Relaxed structures from a DFT study of Cu on Zn's site next to N on O's site in ZnO (P63mc)

They can include metastable forms, forms that only their symmetry keeps from distorting, and reference structures, such as a clean host or a free molecule. Many lattices were held, and may come from another functional. Learned potentials proposed many of the starting structures, and made any amorphous part.

A supercell with the defect (1 Cu, 1 N, 69 O and 69 Zn atoms, charge +2, net moment 2 μB), relaxed in HSE06:
140
Lattice="0 11.2078 -5.2115 8.0885 -8.4059 -5.2115 -8.0885 -8.4059 -5.2115" pbc="T T T"
O 0.003 -3.755 -13.66
Zn 3.206 -1.852 -13.05
Zn -1.65 -4.603 -13.026
Zn 1.655 -4.615 -13.024
Zn -3.233 -1.86 -13.029
Zn 0.007 -1.872 -13.048
Zn 0.003 -7.049 -12.914
O 1.586 -10.261 -11.21
O -1.616 -10.275 -11.076
O -3.209 -7.491 -11.058
O 0 -7.473 -11.065
O -1.602 -4.691 -11.059
O 1.609 -4.694 -11.056
O -3.197 -1.894 -11.057
O -0.002 -1.893 -11.074
O 3.164 -1.889 -11.069
O -1.615 0.928 -11.052
O 1.608 0.931 -11.064
O 4.843 0.939 -11.058
O -0.005 -13.068 -11.046
O 3.216 -7.482 -11.039
O -4.842 0.947 -11.045
Zn 1.618 -12.121 -10.469
Zn 0.014 -9.349 -10.456
Zn 0.011 -14.939 -10.427
Zn -1.61 -12.162 -10.4
Zn -1.63 -6.536 -10.384
Zn 1.636 -6.535 -10.377
Zn -3.208 -3.753 -10.406
Zn 0.008 -3.745 -10.412
Zn 3.223 -3.748 -10.424
Zn -1.576 -0.938 -10.426
Zn 1.576 -0.931 -10.428
Zn 4.723 -0.927 -10.448
Zn -4.633 -0.837 -10.353
Zn -6.441 1.901 -10.431
Zn -3.208 1.894 -10.419
Zn -0.002 1.865 -10.42
Zn 3.211 1.872 -10.433
Zn 6.396 1.974 -10.441
O 1.6 -12.13 -8.492
O 3.205 -9.35 -8.48
O -0.001 -9.341 -8.491
O -4.828 -6.568 -8.456
O 6.473 -3.778 -8.45
O -1.59 -0.934 -8.453
O 1.6 -0.921 -8.45
O 4.824 -0.923 -8.463
O -6.439 1.878 -8.452
O 3.234 1.869 -8.455
O 6.445 1.887 -8.459
O 4.833 4.689 -8.459
O -1.621 -12.144 -8.442
O -3.221 -9.355 -8.437
O 4.834 -6.562 -8.449
O -1.605 -6.545 -8.429
O 1.614 -6.532 -8.418
O -6.43 -3.844 -8.42
O -3.208 -3.751 -8.437
O 0.014 -3.738 -8.433
O 3.235 -3.731 -8.438
O -4.75 -0.919 -8.415
O -3.229 1.871 -8.448
O 0.001 1.871 -8.446
O -4.833 4.683 -8.447
O -1.615 4.656 -8.448
O 1.612 4.691 -8.398
Zn -6.333 -1.954 -7.942
Zn -1.678 6.508 -7.861
Zn 1.584 6.556 -7.921
Zn -4.848 -10.255 -7.812
Zn -1.599 -10.277 -7.814
Zn 1.602 -10.28 -7.825
Zn 4.828 -10.261 -7.841
Zn -3.217 -7.488 -7.807
Zn 0.007 -7.489 -7.807
Zn 3.22 -7.499 -7.818
Zn -4.785 -4.727 -7.789
Zn -1.59 -4.68 -7.795
Zn 1.618 -4.67 -7.781
Zn 4.811 -4.729 -7.82
Zn -3.16 -1.896 -7.788
Zn 0.003 -1.874 -7.8
Zn 3.164 -1.871 -7.812
Zn -4.823 0.944 -7.786
Zn -1.614 0.931 -7.828
Zn 1.612 0.943 -7.822
Zn 4.834 0.944 -7.809
Zn -3.234 3.731 -7.809
Zn -0.011 3.724 -7.82
Zn 3.24 3.73 -7.83
Zn 6.109 -2.084 -7.715
O -1.63 0.927 -5.851
O 3.282 3.703 -5.852
O -1.785 6.465 -5.862
O -0.023 9.524 -5.868
O -3.23 -7.464 -5.839
O 0.006 -7.478 -5.831
O 3.223 -7.467 -5.835
O -6.457 -7.448 -5.844
O 6.449 -7.4 -5.849
O -4.847 -4.662 -5.829
O -1.611 -4.668 -5.815
O 1.612 -4.661 -5.79
O 4.842 -4.631 -5.844
O -3.241 -1.875 -5.826
O 0.001 -1.865 -5.818
O 3.247 -1.861 -5.84
O 1.625 0.94 -5.845
O -3.255 3.713 -5.832
O -0.005 3.719 -5.837
O 1.69 6.491 -5.557
Cu -0.547 7.79 -5.501
Zn -4.84 -6.527 -5.21
Zn -1.611 -6.543 -5.216
Zn 1.61 -6.543 -5.201
Zn 4.822 -6.501 -5.225
Zn -3.235 -3.736 -5.205
Zn -0.014 -3.722 -5.191
Zn 3.231 -3.717 -5.193
Zn -4.878 -0.953 -5.249
Zn -1.631 -0.931 -5.214
Zn 1.622 -0.923 -5.219
Zn 4.849 -0.927 -5.181
Zn -3.245 1.846 -5.214
Zn -0.015 1.829 -5.219
Zn 3.259 1.827 -5.214
Zn -1.63 4.624 -5.221
Zn 1.649 4.423 -5.148
N 0.861 6.969 -4.59
O -3.26 -3.723 -3.231
O -0.031 -3.716 -3.167
O 3.212 -3.735 -3.185
O -1.642 -0.921 -3.239
O 1.636 -0.925 -3.242
O 0 1.851 -3.244
Zn -0.003 -1.798 -2.655
Zn -1.624 0.943 -2.614
Zn 1.629 0.944 -2.609
Zn 0.007 3.696 -2.582
